Relaxed surfaces of N7Ti8Cd4 (R-3m)

Miller indices refer to the conventional cell with roughly a = 3.0 Å, c = 88.1 Å. A slab's termination, or an adsorbate's site, needn't be the most stable one. Unless it was free, the lattice is the bulk crystal's, which may come from another functional.

A (0001) slab (4 Cd, 7 N and 8 Ti atoms), relaxed in r2SCAN:
19
Lattice="3.0115 0 0 -1.5057 2.608 0 0 0 41.5352" pbc="T T F"
Cd 0 0 7.171
Cd 1.506 0.869 9.914
Ti 0 1.739 12.346
N 0 0 13.431
Ti 1.506 0.869 14.663
N 0 1.739 15.903
Ti 0 0 17.129
N 1.506 0.869 18.328
Ti 0 1.739 19.54
N 0 0 20.768
Ti 1.506 0.869 21.996
N 0 1.739 23.207
Ti 0 0 24.406
N 1.506 0.869 25.632
Ti 0 1.739 26.873
N 0 0 28.104
Ti 1.506 0.869 29.19
Cd 0 1.739 31.621
Cd 0 0 34.364

A (0 1 -1 11) slab (20 Cd, 35 N and 40 Ti atoms), relaxed in r2SCAN with the first 59 atoms held:
95
Lattice="3.0115 0 0 1.5057 30.9461 0 0 0 31.1517" pbc="T T F"
Ti 1.506 26.345 11.739
Ti 3.011 18.624 11.972
N 3.011 24.937 12.195
Cd 3.011 2.786 12.311
Cd 1.506 5.508 12.281
Ti 1.506 0.225 12.393
N 1.506 17.182 12.418
Ti 1.506 23.523 12.65
Ti 3.011 15.735 12.862
N 1.506 29.865 12.882
N 3.011 22.081 13.095
N 1.506 14.298 13.309
Ti 3.011 28.427 13.329
Ti 1.506 20.64 13.541
Ti 3.011 12.991 13.798
N 1.506 26.981 13.773
Cd 3.011 7.709 13.91
Cd 1.506 10.43 13.88
N 3.011 19.226 13.996
Ti 3.011 25.539 14.219
Ti 1.506 17.818 14.452
N 1.506 24.131 14.676
Cd 1.506 1.98 14.791
Cd 3.011 4.702 14.761
N 3.011 16.376 14.898
Ti 1.506 30.366 14.873
Ti 3.011 22.717 15.13
Ti 1.506 14.929 15.342
N 3.011 29.059 15.363
N 1.506 21.275 15.576
N 3.011 13.492 15.789
Ti 1.506 27.622 15.81
Ti 3.011 19.834 16.021
Ti 1.506 12.185 16.279
N 3.011 26.175 16.254
Cd 1.506 6.903 16.39
Cd 3.011 9.624 16.361
N 1.506 18.42 16.476
Ti 1.506 24.733 16.699
Ti 3.011 17.012 16.933
Cd 1.506 3.896 17.242
N 3.011 23.325 17.156
Cd 3.011 1.175 17.271
N 1.506 15.57 17.378
Ti 3.011 29.56 17.353
Ti 1.506 21.911 17.611
Ti 3.011 14.124 17.822
N 1.506 28.253 17.843
N 3.011 20.47 18.056
N 1.506 12.686 18.269
Ti 3.011 26.816 18.29
Ti 1.506 19.028 18.502
N 1.506 25.369 18.734
Cd 1.506 8.818 18.841
Ti 3.011 11.379 18.759
Cd 3.011 6.097 18.871
N 3.011 17.614 18.956
Ti 3.011 23.927 19.18
Ti 1.506 16.206 19.413
Cd 3.011 4.045 7.05
Ti 1.506 1.588 7.541
N 3.011 0.318 7.837
Ti 3.011 29.929 8.521
N 1.506 28.48 8.826
Ti 3.011 27.143 9.407
Cd 1.506 3.648 9.733
Cd 3.011 6.359 9.651
N 1.506 25.688 9.683
Ti 3.011 1.038 9.868
Ti 3.011 24.315 10.3
N 3.011 30.636 10.418
N 1.506 22.849 10.589
Ti 1.506 29.218 10.885
Cd 1.506 8.525 11.238
Ti 3.011 21.482 11.189
N 3.011 27.773 11.293
N 1.506 20.001 11.43
N 1.506 22.55 19.722
Cd 3.011 3.08 19.913
N 3.011 14.778 19.858
Ti 3.011 21.069 19.963
Ti 1.506 13.333 20.266
N 1.506 19.702 20.563
N 3.011 11.915 20.733
Ti 3.011 18.236 20.852
Ti 1.506 10.567 21.284
Cd 3.011 7.957 21.419
Cd 1.506 5.246 21.501
N 1.506 16.863 21.469
Ti 3.011 15.408 21.745
N 1.506 14.071 22.326
Ti 3.011 12.622 22.63
N 1.506 11.287 23.315
Ti 3.011 10.017 23.611
Cd 1.506 7.559 24.102
